Relaxed structures from a DFT study of an O vacancy near the interface of amorphous HfO2 on amorphous InGaZn4O7

They can include metastable forms and reference structures, such as a clean host or a free molecule. Learned potentials proposed many of the starting structures, and made any amorphous part.

A reaction's end (Ga11HHf40In11O156Zn44, charge +1), relaxed in r2SCAN:
263
Lattice="11 0 0 0 11 0 0 0 26.5684" pbc="T T T"
O 3.011 6.674 0.605
O 10.914 7.102 0.615
In 1.452 2.62 0.836
O 6.486 8.936 0.846
O 9.633 9.511 0.942
Zn 10.961 10.913 0.902
Zn 7.287 7.149 1.105
O 1.858 10.047 1.082
O 5.125 0.034 1.403
Zn 5.864 1.871 1.431
O 1.435 4.609 1.38
O 6.138 5.584 1.363
Zn 2.663 8.394 1.516
In 7.854 10.46 1.588
Zn 3.277 0.144 2.02
O 10.803 1.651 1.967
Zn 4.386 6.073 1.965
Zn 10.088 7.939 2.201
O 7.727 1.427 2.309
O 2.567 1.891 2.456
Zn 5.39 9.231 2.558
Ga 9.222 2.371 2.749
O 5.386 3.24 2.676
O 8.854 4.145 2.68
Zn 6.882 4.403 2.724
O 8.338 7.301 2.794
O 4.089 7.877 2.79
Zn 1.408 5.232 3.163
O 3.408 5.469 3.585
O 0.058 6.542 3.646
O 6.954 9.963 3.555
Zn 0.911 1.88 3.692
In 3.671 3.257 3.74
O 10.217 9.201 3.915
O 3.945 10.587 3.879
In 8.987 5.742 4.127
Zn 5.726 0.306 4.372
O 1.643 3.589 4.37
O 9.919 1.89 4.483
O 2.132 8.397 4.521
Zn 8.151 8.736 4.486
O 7.058 4.896 4.647
Ga 3.525 7.044 4.644
Zn 10.104 10.964 4.717
Ga 0.35 7.985 4.775
O 1.26 0.34 5.057
O 4.933 2.078 5.054
Ga 2.725 10.069 5.115
Zn 6.301 3.373 5.467
O 5.031 7.43 5.624
O 8.239 7.224 5.677
Zn 1.006 4.724 5.884
O 10.015 4.985 5.852
Zn 9.527 3.089 6.085
Zn 6.481 6.169 6.098
O 8.848 10.388 6.082
O 2.376 6.128 6.222
O 5.979 10.864 6.344
Ga 1.156 1.366 6.63
O 0.067 7.945 6.579
O 7.735 2.429 6.706
Zn 5.341 8.996 6.73
Zn 4.646 1.306 6.792
O 3.29 9.54 6.827
Ga 7.656 0.514 6.927
O 0.445 3.022 6.888
O 5.319 4.532 6.873
In 9.434 6.587 7.333
O 2.817 1.152 7.401
Zn 10.165 9.585 7.369
Zn 3.675 5.304 7.49
Zn 1.95 7.669 7.562
O 0.05 0.331 7.683
O 7.61 5.53 7.966
O 6.326 8.342 8.319
In 6.566 3.662 8.409
Ga 2.664 10.476 8.45
O 5.215 2.03 8.506
O 7.678 0.274 8.737
Zn 0.626 3.889 8.699
O 10.687 5.584 8.714
O 9.384 8.401 8.746
O 3.462 6.91 8.826
O 1.439 9.122 8.804
O 2.592 4.161 8.875
Zn 3.296 2.37 9.221
Ga 0.232 0.93 9.433
Zn 4.631 8.357 9.437
Zn 5.739 0.563 9.638
In 6.741 6.46 9.612
O 4.193 10.255 9.573
O 2.035 0.779 9.827
O 10.682 2.605 9.811
In 7.696 9.352 9.8
O 5.341 4.898 10.021
In 10.947 8.95 10.31
Zn 8.277 1.35 10.436
O 7.37 3.117 10.394
In 3.286 5.52 10.448
O 10.095 10.887 10.379
Ga 10.299 5.914 10.46
O 6.063 8.01 10.839
O 8.445 6.114 10.87
O 4.08 2.09 11.036
O 0.563 7.113 11.044
O 6.906 10.992 11.098
Zn 5.579 3.356 11.357
O 8.95 8.873 11.497
In 3.337 10.979 11.528
Zn 8.434 4.253 11.623
O 10.436 4.547 11.712
Zn 10.788 2.619 11.778
O 1.589 9.793 11.913
O 2.308 4.587 12.078
O 3.727 6.907 12.067
Zn 2.073 7.954 12.168
O 9.099 1.59 12.304
Zn 9.437 10.621 12.266
Zn 2.757 2.655 12.408
Zn 8.328 7.383 12.537
Ga 5.184 7.95 12.571
O 4.733 9.741 12.579
O 1.034 1.805 12.979
Zn 6.405 10.775 12.959
Zn 0.586 5.431 13.066
O 5.155 4.001 13.163
O 6.574 7.029 13.401
O 3.739 0.933 13.465
O 8.194 4.086 13.548
Zn 3.492 5.094 13.625
Zn 1.066 10.851 13.698
O 6.565 1.606 13.804
O 9.583 6.644 13.849
O 1.419 7.099 13.77
Ga 8.298 2.255 13.888
Zn 6.493 5.086 13.949
O 10.235 9.953 13.898
Zn 10.769 8.096 14.34
O 7.199 9.592 14.304
O 2.966 3.193 14.4
O 10.959 4.241 14.619
Zn 4.104 10.257 14.601
Hf 4.828 2.224 14.688
O 4.556 8.202 14.715
O 2.212 9.709 14.872
Hf 1.154 2.666 15.003
O 9.358 1.512 15.201
Hf 9.286 5.221 15.289
O 3.138 5.739 15.446
Hf 2.619 7.698 15.404
Hf 8.791 10.294 15.412
Hf 6.551 7.838 15.527
O 1.011 0.828 15.626
O 7.274 5.873 15.585
O 4.798 0.679 16.037
O 5.126 3.756 16.051
O 8.511 8.312 16.111
O 8.212 3.726 16.22
O 0.686 7.926 16.155
O 7.58 0.444 16.576
O 10.286 9.962 16.692
O 1.879 3.267 16.824
Hf 1.346 10.232 16.87
O 5.424 6.572 17.019
O 5.92 9.097 17.032
Hf 3.413 4.613 17.129
O 9.806 5.974 17.06
Hf 8.777 2.054 17.246
O 2.952 8.754 17.169
Hf 6.634 4.71 17.359
Hf 10.162 7.953 17.491
Hf 5.881 0.063 17.68
O 1.986 0.629 18.122
O 10.304 3.467 18.06
Hf 4.511 7.928 18.185
O 10.199 1.001 18.341
O 2.999 6.22 18.329
O 7.309 2.887 18.36
Hf 0.964 2.244 18.542
O 4.93 4.279 18.501
O 7.725 5.841 18.739
O 0.453 9.27 18.685
O 8.802 8.646 18.912
O 7.529 0.302 19.047
O 4.748 9.886 18.999
Hf 9.63 5.078 19.143
O 5.143 1.5 19.239
O 2.365 3.783 19.214
O 0.21 6.637 19.168
Hf 9.378 10.585 19.608
O 5.619 7.366 19.847
Hf 1.843 5.665 20.04
Hf 4.236 3.237 20.089
Hf 7.686 7.588 20.211
Hf 7.262 2.015 20.35
O 8.707 3.621 20.424
Hf 1.156 8.883 20.464
O 0.729 1.948 20.56
Hf 4.444 10.997 20.608
O 10.993 4.611 20.73
O 2.728 7.539 20.666
O 2.485 10.352 20.771
O 9.024 1.124 20.893
O 9.007 6.346 20.912
O 5.948 3.484 21.107
O 10.907 10.373 21.098
O 3.556 4.946 21.233
O 3.439 1.702 21.261
O 8.393 9.496 21.268
O 6.232 0.542 21.496
Hf 10.11 2.72 21.546
Hf 4.72 7.377 21.7
O 4.87 9.413 21.852
Hf 1.707 0.786 22.036
O 10.981 7.929 22.007
O 6.808 7.863 22.116
O 1.399 5.842 22.332
Hf 10.206 5.854 22.449
Hf 6.812 9.93 22.568
O 7.817 2.547 22.722
O 5.645 5.933 22.833
O 10.888 1.123 23.049
O 1.747 2.969 22.956
Hf 6.549 4.12 22.977
Hf 10.037 9.935 22.964
Hf 2.86 4.54 23.106
O 10.311 3.908 23.217
O 1.435 9.697 23.152
O 8.266 5.516 23.438
Hf 1.499 7.647 23.431
O 3.538 7.561 23.374
O 8.333 10.944 23.539
O 4.618 3.533 23.629
O 8.912 8.332 23.805
O 2.686 0.693 23.943
Hf 7.153 7.142 24.153
O 5.638 0.756 24.448
O 10.878 6.634 24.433
O 6.26 9.02 24.444
Hf 7.748 1.543 24.622
Hf 0.424 2.494 24.577
O 2.539 5.704 24.769
Hf 4.039 2.038 24.892
Zn 9.104 4.232 24.934
O 10.738 9.835 24.946
O 7.142 3.654 24.993
O 9.49 2.165 25.212
Hf 1.96 10.287 25.28
O 5.607 6.358 25.409
Hf 3.859 7.277 25.382
O 1.718 8.147 25.372
O 2.316 3.014 25.511
Hf 9.923 8.123 25.654
O 10.949 4.198 25.769
O 3.858 9.243 25.839
O 8.221 7.075 25.952
Hf 5.607 10.312 25.958
H 3.615 0.512 26.131
O 0.868 0.952 26.05
O 7.378 0.37 26.297
Zn 5.889 4.518 26.276
Hf 1.107 5.769 26.309
O 5.023 2.771 26.47

A reaction's end (Ga11HHf40In11O156Zn44, charge +1), relaxed in r2SCAN:
263
Lattice="11 0 0 0 11 0 0 0 26.5684" pbc="T T T"
O 4.141 0.538 0.345
H 4.386 1.457 0.605
O 2.961 6.686 0.586
O 10.832 7.054 0.579
O 6.344 9.086 0.832
In 1.429 2.609 0.875
O 9.564 9.493 0.894
Zn 10.897 10.906 0.968
Zn 7.167 7.229 1.133
O 1.754 9.951 1.07
Zn 6.398 2.042 1.177
O 1.425 4.612 1.365
O 6.102 5.584 1.364
Zn 2.613 8.363 1.612
In 7.816 10.355 1.695
Zn 4.339 6.051 1.926
O 10.825 1.644 1.995
Zn 3.128 0.03 2.065
Zn 10.055 7.925 2.194
O 7.839 1.325 2.425
O 2.592 1.855 2.454
O 5.524 2.976 2.606
O 8.828 4.128 2.681
Zn 6.839 4.376 2.721
Ga 9.276 2.378 2.835
O 8.281 7.343 2.752
O 4.045 7.81 2.763
Zn 1.387 5.213 3.163
Zn 5.394 8.833 3.531
O 3.444 5.404 3.554
O 0.05 6.582 3.587
O 6.927 9.955 3.644
Zn 0.958 1.898 3.728
In 3.748 3.236 3.663
O 4.036 10.542 3.784
O 10.216 9.235 3.899
In 8.95 5.782 4.101
Zn 5.796 0.505 4.316
O 1.675 3.605 4.341
O 9.987 1.92 4.541
O 2.145 8.42 4.479
O 6.994 4.966 4.588
Ga 3.453 6.961 4.674
Ga 0.36 8.008 4.744
Zn 8.259 8.886 4.688
Zn 10.187 10.994 4.748
O 1.329 0.354 5.056
O 4.946 2.164 5.078
Ga 2.775 10.079 5.093
O 5.101 7.648 5.318
Zn 6.336 3.452 5.529
O 8.227 7.243 5.69
Zn 1.031 4.726 5.85
O 10.034 5.027 5.813
Zn 6.466 6.268 6.045
Zn 9.566 3.135 6.122
O 8.884 10.382 6.081
O 2.446 6.146 6.189
O 6.013 10.927 6.291
Ga 1.199 1.408 6.628
O 0.097 7.945 6.555
O 7.768 2.468 6.707
Zn 5.363 9.069 6.728
Zn 4.673 1.334 6.801
O 3.354 9.572 6.801
Ga 7.689 0.549 6.909
O 0.492 3.071 6.895
O 5.394 4.695 6.89
In 9.467 6.59 7.332
O 2.848 1.17 7.417
Zn 10.253 9.6 7.391
Zn 3.687 5.284 7.533
Zn 1.92 7.647 7.598
O 0.049 0.392 7.659
O 7.726 5.501 8.029
O 6.332 8.323 8.26
In 6.631 3.68 8.419
Ga 2.69 10.492 8.439
O 5.24 2.077 8.51
O 7.686 0.287 8.719
Zn 0.657 3.918 8.707
O 10.776 5.644 8.721
O 9.416 8.424 8.742
O 3.434 6.925 8.829
O 1.419 9.168 8.762
O 2.627 4.171 8.889
Zn 3.316 2.374 9.232
Ga 0.251 0.956 9.421
Zn 4.646 8.357 9.381
Zn 5.763 0.576 9.613
In 6.778 6.456 9.602
O 4.215 10.26 9.565
O 2.05 0.783 9.833
O 10.712 2.633 9.818
In 7.718 9.363 9.772
O 5.359 4.919 10.049
In 10.961 8.973 10.316
Zn 8.296 1.359 10.429
O 7.392 3.124 10.429
O 10.111 10.916 10.374
In 3.306 5.529 10.464
Ga 10.33 5.933 10.463
O 6.077 8.03 10.795
O 8.477 6.136 10.892
O 6.922 0 11.089
O 4.086 2.095 11.057
O 0.582 7.143 11.067
Zn 5.592 3.359 11.355
O 8.961 8.897 11.499
In 3.361 10.984 11.519
Zn 8.463 4.269 11.624
O 10.46 4.565 11.725
Zn 10.808 2.63 11.777
O 1.611 9.806 11.93
O 2.319 4.595 12.105
O 3.743 6.9 12.106
Zn 2.092 7.962 12.171
O 9.122 1.601 12.311
Zn 9.447 10.638 12.259
Zn 2.764 2.663 12.417
Zn 8.347 7.397 12.527
Ga 5.216 7.956 12.501
O 4.743 9.734 12.595
Zn 6.422 10.772 12.941
O 1.04 1.818 13.008
Zn 0.621 5.43 13.069
O 5.17 3.991 13.184
O 6.573 7.052 13.393
O 3.746 0.929 13.483
O 8.217 4.098 13.564
Zn 3.522 5.106 13.629
Zn 1.078 10.861 13.69
O 6.578 1.597 13.813
O 1.417 7.116 13.78
Ga 8.304 2.261 13.872
Zn 6.511 5.104 13.918
O 9.57 6.666 13.872
O 10.237 9.973 13.91
Zn 10.77 8.114 14.321
O 7.183 9.597 14.322
O 2.981 3.197 14.428
O 10.975 4.259 14.646
Zn 4.109 10.25 14.603
Hf 4.838 2.216 14.685
O 4.542 8.22 14.784
O 2.203 9.731 14.899
Hf 1.163 2.675 15.012
O 9.344 1.52 15.208
Hf 9.287 5.228 15.281
Hf 2.61 7.707 15.404
Hf 8.78 10.303 15.407
O 3.136 5.747 15.455
Hf 6.539 7.841 15.515
O 7.264 5.876 15.579
O 0.989 0.85 15.669
O 4.808 0.679 16.052
O 5.134 3.749 16.069
O 8.501 8.319 16.119
O 8.214 3.742 16.242
O 0.664 7.952 16.16
O 7.585 0.442 16.6
O 10.254 9.982 16.715
O 1.89 3.261 16.853
Hf 1.321 10.227 16.867
O 5.418 6.545 17.028
Hf 3.422 4.604 17.116
O 9.787 5.974 17.075
O 5.926 9.081 17.052
Hf 8.79 2.057 17.232
O 2.918 8.734 17.197
Hf 6.62 4.699 17.341
Hf 10.13 7.958 17.474
Hf 5.878 0.046 17.681
O 1.981 0.6 18.149
O 10.315 3.46 18.064
Hf 4.499 7.919 18.169
O 2.988 6.189 18.342
O 10.186 1.008 18.376
O 7.308 2.858 18.36
O 4.925 4.262 18.517
Hf 0.973 2.223 18.551
O 0.404 9.266 18.695
O 7.71 5.829 18.757
O 8.774 8.622 18.929
O 4.729 9.871 19
O 7.514 0.258 19.073
Hf 9.634 5.06 19.138
O 5.128 1.485 19.249
O 0.208 6.615 19.186
O 2.357 3.743 19.259
Hf 9.375 10.563 19.603
O 5.577 7.327 19.837
Hf 1.839 5.642 20.031
Hf 4.232 3.217 20.092
Hf 7.654 7.512 20.164
Hf 7.259 1.992 20.327
O 8.699 3.59 20.44
Hf 1.138 8.862 20.453
O 0.749 1.903 20.589
Hf 4.428 10.976 20.607
O 10.984 4.568 20.723
O 2.703 7.516 20.682
O 2.473 10.328 20.801
O 9.009 1.096 20.918
O 8.995 6.313 20.91
O 5.95 3.459 21.116
O 10.904 10.353 21.1
O 3.445 1.676 21.308
O 3.559 4.936 21.251
O 8.428 9.496 21.311
O 6.223 0.522 21.486
Hf 10.121 2.682 21.538
Hf 4.694 7.354 21.69
O 4.861 9.387 21.843
O 10.965 7.902 21.99
Hf 1.714 0.76 22.073
O 6.792 7.834 22.069
O 1.371 5.792 22.329
Hf 10.179 5.804 22.442
Hf 6.812 9.912 22.522
O 7.786 2.504 22.768
O 5.635 5.913 22.845
Hf 9.997 9.894 22.93
O 1.76 2.911 23.009
Hf 6.54 4.101 22.972
O 10.884 1.083 23.072
Hf 2.839 4.518 23.106
O 10.292 3.859 23.215
O 1.394 9.672 23.17
O 8.243 5.478 23.428
O 3.499 7.527 23.358
Hf 1.461 7.592 23.405
O 4.603 3.5 23.642
O 8.291 10.886 23.623
O 8.879 8.271 23.771
O 2.704 0.621 24.085
Hf 7.125 7.108 24.105
O 5.634 0.753 24.424
O 10.833 6.591 24.409
O 6.243 8.999 24.38
Hf 7.714 1.542 24.604
Hf 0.411 2.443 24.614
O 2.522 5.672 24.763
Hf 4.054 2.037 24.888
Zn 9.103 4.192 24.94
O 10.675 9.78 24.937
O 7.14 3.669 25.007
O 9.458 2.113 25.238
Hf 1.789 10.199 25.262
O 5.549 6.41 25.396
Hf 3.791 7.31 25.38
O 1.667 8.078 25.357
O 2.319 2.942 25.558
Hf 9.845 8.078 25.649
O 3.788 9.326 25.707
O 10.943 4.157 25.76
Hf 5.617 10.208 25.868
O 8.102 7.131 25.96
O 0.829 0.902 26.071
Zn 5.874 4.608 26.238
Hf 1.079 5.759 26.305
O 5.042 2.855 26.445
O 7.115 0.589 26.509

A reaction's end (Ga11HHf40In11O156Zn44, charge +1), relaxed in r2SCAN:
263
Lattice="11 0 0 0 11 0 0 0 26.5684" pbc="T T T"
H 3.327 9.534 0.13
O 4.576 0.6 0.431
O 10.807 7.057 0.562
O 2.949 6.78 0.678
In 1.369 2.655 0.881
O 9.697 9.491 0.928
O 6.334 9.141 1.038
Zn 0.069 10.863 1.046
O 1.999 9.932 1.122
Zn 7.229 7.26 1.183
Zn 5.841 2.017 1.331
O 1.418 4.647 1.39
O 6.144 5.659 1.393
In 7.978 10.476 1.667
Zn 3.335 0.217 1.951
O 10.759 1.647 1.961
Zn 4.341 5.991 1.956
Zn 2.577 8.342 2.079
O 7.644 1.477 2.195
Zn 10.078 7.923 2.208
O 2.537 1.899 2.453
O 8.825 4.179 2.649
Ga 9.156 2.398 2.74
O 5.388 3.216 2.726
Zn 6.848 4.437 2.753
O 8.304 7.377 2.806
O 4.234 7.732 2.921
Zn 5.544 9.031 2.954
Zn 1.373 5.227 3.2
O 3.384 5.408 3.582
O 0.041 6.591 3.591
O 7.04 10.048 3.619
Zn 0.868 1.897 3.702
O 4.081 10.538 3.694
In 3.646 3.236 3.782
O 10.249 9.248 3.889
In 8.969 5.777 4.129
O 2.165 8.414 4.287
Zn 5.797 0.418 4.387
O 1.59 3.595 4.361
O 9.861 1.908 4.46
Zn 8.251 8.844 4.64
Zn 10.143 0 4.723
O 7.058 4.919 4.661
Ga 3.58 6.937 4.712
Ga 0.385 8.021 4.736
O 1.331 0.36 5.011
Ga 2.797 10.083 4.995
O 4.922 2.077 5.083
Zn 6.307 3.386 5.489
O 5.088 7.423 5.646
O 8.282 7.242 5.692
O 10.037 5.007 5.834
Zn 1.018 4.728 5.894
Zn 9.541 3.111 6.085
O 8.89 10.368 6.083
O 2.429 6.144 6.19
Zn 6.529 6.169 6.16
O 6.013 10.868 6.341
O 0.15 7.955 6.54
Ga 1.208 1.377 6.607
O 7.755 2.432 6.712
Zn 5.373 9.006 6.729
O 3.304 9.544 6.722
Zn 4.688 1.306 6.831
Ga 7.697 0.518 6.922
O 0.464 3.024 6.883
O 5.341 4.522 6.898
In 9.481 6.589 7.333
O 2.851 1.153 7.41
Zn 10.253 9.581 7.363
Zn 3.695 5.278 7.513
Zn 1.994 7.671 7.554
O 0.093 0.341 7.658
O 7.646 5.529 7.957
O 6.372 8.337 8.312
In 6.616 3.64 8.413
Ga 2.695 10.479 8.412
O 5.242 2.023 8.545
O 7.719 0.268 8.733
Zn 0.645 3.875 8.696
O 10.727 5.582 8.715
O 9.45 8.4 8.732
O 3.478 6.901 8.826
O 1.478 9.128 8.781
O 2.611 4.153 8.885
Zn 3.321 2.363 9.233
Ga 0.262 0.927 9.415
Zn 4.664 8.347 9.402
O 4.219 10.243 9.543
Zn 5.784 0.525 9.623
In 6.759 6.441 9.606
O 2.061 0.768 9.828
O 10.699 2.595 9.817
In 7.746 9.337 9.774
O 5.356 4.892 10.051
In 10.992 8.945 10.297
Zn 8.31 1.346 10.419
O 7.394 3.108 10.418
O 10.135 10.879 10.374
In 3.301 5.51 10.455
Ga 10.331 5.906 10.459
O 6.073 8 10.828
O 8.472 6.109 10.868
O 0.602 7.106 11.039
O 4.08 2.087 11.065
O 6.948 10.97 11.096
Zn 5.591 3.34 11.354
O 8.983 8.862 11.493
In 3.361 10.975 11.505
Zn 8.462 4.247 11.616
O 10.458 4.54 11.722
Zn 10.812 2.606 11.775
O 1.619 9.785 11.925
O 2.317 4.578 12.101
O 3.746 6.87 12.121
Zn 2.099 7.94 12.153
Zn 9.456 10.609 12.25
O 9.126 1.577 12.301
Zn 2.76 2.649 12.421
Zn 8.34 7.37 12.509
Ga 5.207 7.942 12.53
O 4.744 9.731 12.585
Zn 6.428 10.755 12.942
O 1.038 1.807 13.022
Zn 0.626 5.407 13.059
O 5.174 3.979 13.187
O 6.585 7.035 13.399
O 3.741 0.927 13.481
O 8.218 4.078 13.557
Zn 3.524 5.102 13.623
Zn 1.082 10.855 13.682
O 6.575 1.583 13.806
O 1.417 7.099 13.76
Ga 8.303 2.24 13.857
Zn 6.516 5.09 13.917
O 9.573 6.643 13.851
O 10.246 9.961 13.911
Zn 10.767 8.095 14.298
O 7.191 9.586 14.329
O 2.984 3.197 14.427
O 10.981 4.244 14.646
Zn 4.116 10.249 14.588
Hf 4.838 2.213 14.68
O 4.559 8.207 14.747
O 2.212 9.736 14.89
Hf 1.177 2.672 15.028
O 9.334 1.5 15.197
Hf 9.291 5.216 15.268
Hf 2.619 7.704 15.37
Hf 8.796 10.283 15.413
O 3.133 5.745 15.463
Hf 6.558 7.83 15.509
O 7.268 5.863 15.582
O 0.981 0.851 15.686
O 4.815 0.666 16.04
O 5.13 3.74 16.076
O 0.672 7.941 16.126
O 8.523 8.295 16.105
O 8.216 3.732 16.232
O 7.604 0.413 16.621
O 10.26 9.966 16.742
O 1.911 3.264 16.872
Hf 1.333 10.211 16.862
O 5.405 6.517 17.023
Hf 3.429 4.624 17.133
O 9.798 5.949 17.063
O 5.938 9.056 17.05
Hf 8.799 2.054 17.211
O 2.939 8.704 17.163
Hf 6.624 4.679 17.335
Hf 10.164 7.92 17.468
Hf 5.873 0.027 17.67
O 10.322 3.446 18.053
O 1.975 0.586 18.155
Hf 4.503 7.896 18.163
O 7.3 2.818 18.341
O 10.172 0.996 18.375
O 2.998 6.187 18.404
O 4.933 4.257 18.527
Hf 0.971 2.211 18.558
O 7.716 5.809 18.749
O 0.495 9.188 18.652
O 8.806 8.576 18.918
O 4.704 9.86 18.977
O 7.463 0.209 19.094
Hf 9.634 5.04 19.139
O 5.124 1.479 19.246
O 0.205 6.563 19.182
O 2.346 3.732 19.3
Hf 9.334 10.543 19.559
O 5.569 7.31 19.849
Hf 4.239 3.217 20.1
Hf 1.819 5.613 20.084
Hf 7.656 7.496 20.17
Hf 7.245 1.969 20.319
O 8.698 3.557 20.399
Hf 1.146 8.87 20.449
O 0.716 1.894 20.593
Hf 4.418 10.965 20.587
O 10.965 4.565 20.756
O 2.663 7.492 20.789
O 2.457 10.352 20.792
O 8.989 1.059 20.901
O 8.971 6.283 20.935
O 10.84 10.304 21.033
O 5.951 3.427 21.145
O 3.448 1.683 21.29
O 3.579 4.924 21.297
O 8.369 9.427 21.261
O 6.191 0.516 21.506
Hf 10.071 2.664 21.555
Hf 4.684 7.296 21.705
O 4.846 9.35 21.795
O 10.976 7.861 21.977
Hf 1.734 0.809 22.065
O 6.764 7.784 22.089
O 1.392 5.739 22.387
Hf 10.177 5.797 22.466
Hf 6.774 9.877 22.5
O 7.868 2.522 22.74
O 5.621 5.853 22.888
Hf 9.958 9.851 22.855
O 1.757 2.909 22.984
Hf 6.525 4.038 23.022
O 10.904 1.069 23.071
O 1.366 9.673 23.096
O 10.305 3.854 23.23
Hf 2.897 4.459 23.164
Hf 1.502 7.567 23.369
O 3.547 7.559 23.419
O 8.245 5.467 23.488
O 8.299 10.88 23.492
O 4.611 3.409 23.722
O 8.871 8.241 23.741
O 2.727 0.626 24.093
Hf 7.111 7.105 24.101
O 10.865 6.619 24.418
O 6.196 9.008 24.372
O 5.715 0.821 24.511
Hf 7.808 1.492 24.59
Hf 0.436 2.455 24.598
O 2.565 5.663 24.822
O 10.621 9.803 24.868
O 7.171 3.605 25.027
Zn 9.12 4.171 24.953
Hf 4.122 2.018 25.145
Hf 1.657 10.234 25.101
O 9.521 2.127 25.242
O 1.704 8.143 25.313
O 5.567 6.44 25.423
Hf 3.785 7.259 25.442
O 2.308 2.925 25.565
Hf 9.846 8.094 25.631
O 10.973 4.17 25.775
O 3.835 9.348 25.861
Hf 5.806 10.281 25.921
O 8.079 7.235 25.98
O 0.852 0.869 26.079
O 7.532 0.239 26.264
Zn 6.014 4.684 26.266
Hf 1.082 5.78 26.339
O 4.976 3.123 26.52
